Relaxed structures from a DFT study of interstitial H in SiGe (F-43m); an ordered alloy

They can include metastable forms, forms that only their symmetry keeps from distorting, and reference structures, such as a clean host or a free molecule. Many lattices were held, and may come from another functional. Learned potentials proposed many of the starting structures, and made any amorphous part.

A supercell with the defect (108 Ge, 1 H and 108 Si atoms, net moment 1 μB), relaxed in HSE06:
217
Lattice="-0.0001 0 -16.6403 16.6402 0 0.0001 0 -16.6402 0" pbc="T T T"
Ge 2.807 -13.887 -16.62
Ge 0.023 -11.109 -16.633
Ge 5.567 -11.126 -16.621
Ge 2.787 -8.343 -16.634
H 5.739 -14.061 -16.437
Si 6.656 -14.98 -15.531
Si 1.388 -15.255 -15.253
Si 12.483 -15.251 -15.256
Si 15.257 -12.48 -15.253
Si 6.934 -9.708 -15.252
Si 12.495 -9.691 -15.259
Si 4.16 -6.937 -15.253
Si 9.708 -6.937 -15.253
Si 1.371 -4.175 -15.259
Si 6.931 -4.164 -15.256
Si 12.464 -4.143 -15.262
Si 9.672 -1.353 -15.26
Si 15.256 -1.386 -15.252
Si 4.162 -12.482 -15.217
Si 9.75 -12.461 -15.241
Si 1.372 -9.692 -15.244
Si 15.238 -6.918 -15.25
Si 4.138 -1.431 -15.24
Ge 8.246 -16.567 -13.941
Ge 13.868 -16.638 -13.869
Ge 0.002 -13.868 -13.865
Ge 11.112 -13.866 -13.853
Ge 2.759 -11.077 -13.868
Ge 8.322 -11.097 -13.865
Ge 13.869 -11.091 -13.87
Ge 5.548 -8.322 -13.865
Ge 11.095 -8.321 -13.866
Ge 16.623 -8.302 -13.862
Ge 2.771 -5.548 -13.868
Ge 8.318 -5.549 -13.869
Ge 13.847 -5.526 -13.863
Ge 0.001 -2.774 -13.866
Ge 5.545 -2.792 -13.852
Ge 11.071 -2.752 -13.872
Ge 2.776 -0.002 -13.865
Ge 5.515 -13.838 -13.762
Si 15.257 -15.255 -12.479
Si 9.671 -15.248 -12.516
Si 1.382 -12.473 -12.482
Si 12.497 -12.48 -12.469
Si 4.154 -9.702 -12.48
Si 9.708 -9.71 -12.479
Si 15.25 -9.704 -12.48
Si 1.384 -6.93 -12.479
Si 6.935 -6.937 -12.479
Si 12.477 -6.929 -12.481
Si 4.161 -4.178 -12.468
Si 9.699 -4.151 -12.488
Si 15.25 -4.155 -12.481
Si 1.39 -1.388 -12.478
Si 6.927 -1.353 -12.515
Si 12.469 -1.378 -12.489
Si 4.14 -15.266 -12.438
Si 6.944 -12.462 -12.439
Ge 11.071 -16.634 -11.116
Ge 2.75 -13.86 -11.076
Ge 8.334 -13.866 -11.076
Ge 13.885 -13.865 -11.082
Ge 5.539 -11.073 -11.074
Ge 11.096 -11.096 -11.091
Ge 16.638 -11.092 -11.091
Ge 2.771 -8.318 -11.091
Ge 8.32 -8.322 -11.091
Ge 13.866 -8.318 -11.092
Ge 5.545 -5.566 -11.081
Ge 11.091 -5.541 -11.097
Ge 16.638 -5.545 -11.093
Ge 2.777 -2.777 -11.09
Ge 8.315 -2.751 -11.117
Ge 13.861 -2.769 -11.098
Ge 0.001 -0.001 -11.092
Ge 5.545 -0.015 -11.075
Si 6.932 -15.252 -9.705
Si 1.372 -15.248 -9.692
Si 12.464 -15.244 -9.724
Si 4.155 -12.478 -9.703
Si 9.718 -12.479 -9.69
Si 15.264 -12.474 -9.691
Si 1.385 -9.706 -9.706
Si 6.927 -9.693 -9.692
Si 12.48 -9.704 -9.707
Si 4.155 -6.945 -9.69
Si 9.706 -6.929 -9.711
Si 15.252 -6.932 -9.706
Si 1.384 -4.16 -9.707
Si 12.476 -4.155 -9.711
Si 6.926 -4.144 -9.723
Si 4.159 -1.398 -9.689
Si 9.699 -1.38 -9.718
Si 15.25 -1.386 -9.711
Ge 2.77 -16.637 -8.318
Ge 0.002 -13.861 -8.295
Ge 5.544 -13.865 -8.317
Ge 11.106 -13.865 -8.303
Ge 2.772 -11.093 -8.313
Ge 8.317 -11.091 -8.318
Ge 13.87 -11.087 -8.317
Ge 0.001 -8.32 -8.318
Ge 5.542 -8.323 -8.294
Ge 11.094 -8.318 -8.322
Ge 2.767 -5.55 -8.317
Ge 8.325 -5.527 -8.339
Ge 13.865 -5.545 -8.322
Ge 5.545 -2.786 -8.302
Ge 11.09 -2.77 -8.326
Ge 16.638 -2.775 -8.322
Ge 8.318 0.001 -8.32
Ge 13.847 -0.003 -8.341
Si 4.161 -15.254 -6.93
Si 9.708 -15.256 -6.932
Si 15.239 -15.257 -6.95
Si 1.401 -12.48 -6.913
Si 6.933 -12.482 -6.93
Si 12.496 -12.474 -6.923
Si 4.161 -9.723 -6.913
Si 9.707 -9.704 -6.937
Si 15.26 -9.707 -6.928
Si 1.388 -6.94 -6.927
Si 6.938 -6.918 -6.949
Si 12.481 -6.933 -6.934
Si 4.155 -4.176 -6.924
Si 9.706 -4.155 -6.937
Si 15.252 -4.16 -6.935
Si 1.383 -1.388 -6.937
Si 6.934 -1.387 -6.931
Si 12.476 -1.386 -6.938
Ge 8.325 -8.303 -5.564
Ge 16.623 -0.005 -5.564
Ge 2.787 -13.873 -5.526
Ge 8.323 -13.869 -5.545
Ge 13.894 -13.861 -5.545
Ge 0.014 -11.092 -5.534
Ge 5.554 -11.109 -5.524
Ge 11.096 -11.091 -5.549
Ge 2.776 -8.333 -5.534
Ge 13.872 -8.32 -5.545
Ge 5.541 -5.572 -5.545
Ge 0.001 -5.549 -5.546
Ge 11.094 -5.545 -5.549
Ge 2.771 -2.776 -5.549
Ge 8.32 -2.774 -5.544
Ge 13.865 -2.774 -5.549
Ge 5.548 -0.002 -5.544
Ge 11.095 -0.001 -5.546
Si 1.373 -15.263 -4.174
Si 6.935 -15.255 -4.159
Si 12.495 -15.248 -4.176
Si 9.707 -12.473 -4.166
Si 6.942 -9.693 -4.174
Si 12.483 -9.707 -4.16
Si 9.707 -6.93 -4.163
Si 15.26 -6.937 -4.158
Si 1.387 -4.162 -4.16
Si 6.929 -4.175 -4.175
Si 12.479 -4.159 -4.164
Si 4.153 -1.387 -4.165
Si 9.708 -1.387 -4.156
Si 15.25 -1.387 -4.163
Si 4.177 -12.498 -4.132
Si 15.276 -12.481 -4.146
Si 1.398 -9.716 -4.149
Si 4.162 -6.953 -4.146
Ge 13.869 -16.638 -2.776
Ge 0.023 -13.874 -2.759
Ge 11.112 -13.859 -2.795
Ge 2.789 -11.108 -2.759
Ge 8.319 -11.079 -2.789
Ge 13.879 -11.093 -2.773
Ge 0.013 -8.332 -2.772
Ge 5.553 -8.342 -2.76
Ge 11.097 -8.318 -2.775
Ge 2.773 -5.557 -2.774
Ge 8.318 -5.549 -2.775
Ge 13.87 -5.548 -2.779
Ge 5.539 -2.793 -2.795
Ge 11.096 -2.776 -2.77
Ge 16.638 -2.775 -2.776
Ge 2.758 0.001 -2.788
Ge 8.322 -0.001 -2.768
Ge 5.566 -13.888 -2.741
Si 4.163 -15.291 -1.384
Si 9.75 -15.264 -1.406
Si 15.258 -15.254 -1.387
Si 1.416 -12.498 -1.37
Si 6.97 -12.483 -1.384
Si 12.486 -12.477 -1.39
Si 4.177 -9.735 -1.37
Si 9.707 -9.703 -1.393
Si 15.276 -9.722 -1.385
Si 1.401 -6.954 -1.386
Si 6.934 -6.938 -1.386
Si 12.498 -6.944 -1.393
Si 4.157 -4.165 -1.389
Si 9.719 -4.178 -1.386
Si 15.265 -4.174 -1.392
Si 1.381 -1.386 -1.394
Si 6.946 -1.431 -1.406
Si 12.496 -1.399 -1.387
Ge 13.873 -13.865 -0.002
Ge 8.426 -13.837 -0.03
Ge 11.113 -11.072 -0.007
Ge 8.322 -8.323 0.001
Ge 13.894 -8.322 -0.006
Ge 0.002 -5.572 -0.005
Ge 5.545 -5.552 -0.002
Ge 11.107 -5.566 -0.002
Ge 2.751 -2.792 -0.007
Ge 8.335 -2.793 0
Ge 13.885 -2.785 -0.001
Ge 5.514 -0.109 -0.031
Ge 0.002 -0.002 0.001
Ge 11.111 -0.015 -0.001
